Relaxed crystal structures

AgAl3As2Te2 (C2), relaxed in r2SCAN+rVV10:
{"group": "I2", "cell": {"a": 5.957, "b": 5.963, "c": 11.824, "beta": 91.16}, "sites": [["Ag", "2a", 0, 0.96, 0], ["Al", "2b", 0.5, 0.5423, 0], ["Al", "4c", 0.965, 0.5052, 0.2502], ["Te", "4c", 0.2556, 0.2666, 0.1256], ["As", "4c", 0.7391, 0.7496, 0.1294]]}
